Relaxed structures: P63/mmc Re(0001) on P42/mnm MoO2(101)

4 cells of Re(0001) on 1 of MoO2(101), with [1-100] along [010]; the film is strained by +3.1% and +1.9% in the plane and −1.5% along its normal. The learned potential PET-MAD placed the film on the substrate, for up to three pairs of terminations. DFT then relaxed up to 6 Å on each side of the interface, with the rest of the substrate held and the rest of the film rigid, and the same atoms of each slab alone.

The interface (10 Mo, 20 O and 24 Re atoms), relaxed in r2SCAN+rVV10:
54
Lattice="4.912 0 0 0 5.6079 0 0 0 38.4" pbc="T T F"
O 1.121 1.42 7.499
O 1.338 4.228 7.501
Mo 2.301 2.648 8.238
Mo 0.161 5.453 8.238
O 3.556 1.129 8.698
O 3.813 3.932 8.697
O 1.376 3.062 9.848
O 1.081 0.258 9.851
Mo 2.52 1.494 10.411
Mo 4.85 4.297 10.408
O 3.924 2.633 11.169
O 3.447 5.438 11.17
O 1.475 1.468 12.198
O 0.985 4.268 12.199
Mo 0 2.611 12.943
Mo 2.456 5.415 12.943
O 3.853 1.031 13.493
O 3.517 3.836 13.492
O 1.407 0.224 14.583
O 1.049 3.029 14.583
Mo 4.846 1.466 15.159
Mo 2.524 4.269 15.159
O 3.415 2.561 15.791
O 3.956 5.36 15.803
O 0.946 1.4 16.994
O 1.512 4.198 17.009
Mo 2.339 2.616 17.887
Mo 0.087 5.423 17.888
O 3.499 1.046 18.096
O 3.879 3.82 18.103
Re 3.66 0.972 20.11
Re 1.209 2.322 20.149
Re 3.747 3.759 20.123
Re 1.292 5.108 20.125
Re 2.079 0.936 22.225
Re 2.074 3.695 22.222
Re 4.551 5.136 22.189
Re 4.492 2.34 22.253
Re 3.721 0.909 24.506
Re 1.266 2.317 24.509
Re 3.718 3.728 24.499
Re 1.276 5.122 24.501
Re 2.088 0.922 26.618
Re 4.544 2.324 26.618
Re 2.088 3.725 26.618
Re 4.544 5.128 26.618
Re 3.717 0.925 28.856
Re 1.261 2.327 28.856
Re 3.717 3.729 28.856
Re 1.261 5.13 28.856
Re 2.085 0.926 30.912
Re 4.541 2.328 30.912
Re 2.085 3.73 30.912
Re 4.541 5.132 30.912

The slab of P42/mnm MoO2(101) alone (10 Mo and 20 O atoms), relaxed in r2SCAN+rVV10:
30
Lattice="4.912 0 0 0 5.6079 0 0 0 24" pbc="T T F"
O 1.121 1.42 6.642
O 1.338 4.228 6.644
Mo 2.301 2.648 7.381
Mo 0.161 5.453 7.381
O 3.556 1.129 7.841
O 3.813 3.932 7.84
O 1.081 0.258 8.994
O 1.376 3.062 8.992
Mo 2.52 1.494 9.554
Mo 4.85 4.297 9.551
O 3.924 2.633 10.312
O 3.447 5.438 10.313
O 1.475 1.468 11.341
O 0.985 4.268 11.342
Mo 0 2.611 12.086
Mo 2.456 5.415 12.086
O 3.844 1.036 12.663
O 3.525 3.84 12.663
O 1.392 0.246 13.724
O 1.064 3.05 13.724
Mo 0.004 1.467 14.278
Mo 2.452 4.271 14.277
O 3.456 2.613 15.037
O 3.913 5.416 15.037
O 1.028 1.528 16.127
O 1.429 4.332 16.127
Mo 2.556 2.486 16.753
Mo 4.812 5.29 16.752
O 3.621 1.073 17.297
O 3.748 3.877 17.297

The strained slab of P63/mmc Re(0001) alone (24 Re atoms), relaxed in r2SCAN+rVV10:
24
Lattice="4.912 0 0 0 5.6079 0 0 0 24" pbc="T T F"
Re 3.728 0.906 6.644
Re 1.272 2.308 6.644
Re 3.728 3.71 6.644
Re 1.272 5.113 6.644
Re 2.096 0.907 8.681
Re 4.552 2.308 8.682
Re 2.096 3.71 8.681
Re 4.552 5.112 8.681
Re 3.722 0.906 10.971
Re 1.266 2.308 10.971
Re 3.722 3.71 10.971
Re 1.266 5.112 10.971
Re 2.085 0.906 13.078
Re 4.541 2.308 13.078
Re 2.085 3.71 13.078
Re 4.541 5.112 13.078
Re 3.714 0.909 15.317
Re 1.258 2.311 15.317
Re 3.714 3.713 15.317
Re 1.258 5.115 15.317
Re 2.082 0.911 17.372
Re 4.538 2.313 17.372
Re 2.082 3.715 17.372
Re 4.538 5.117 17.372
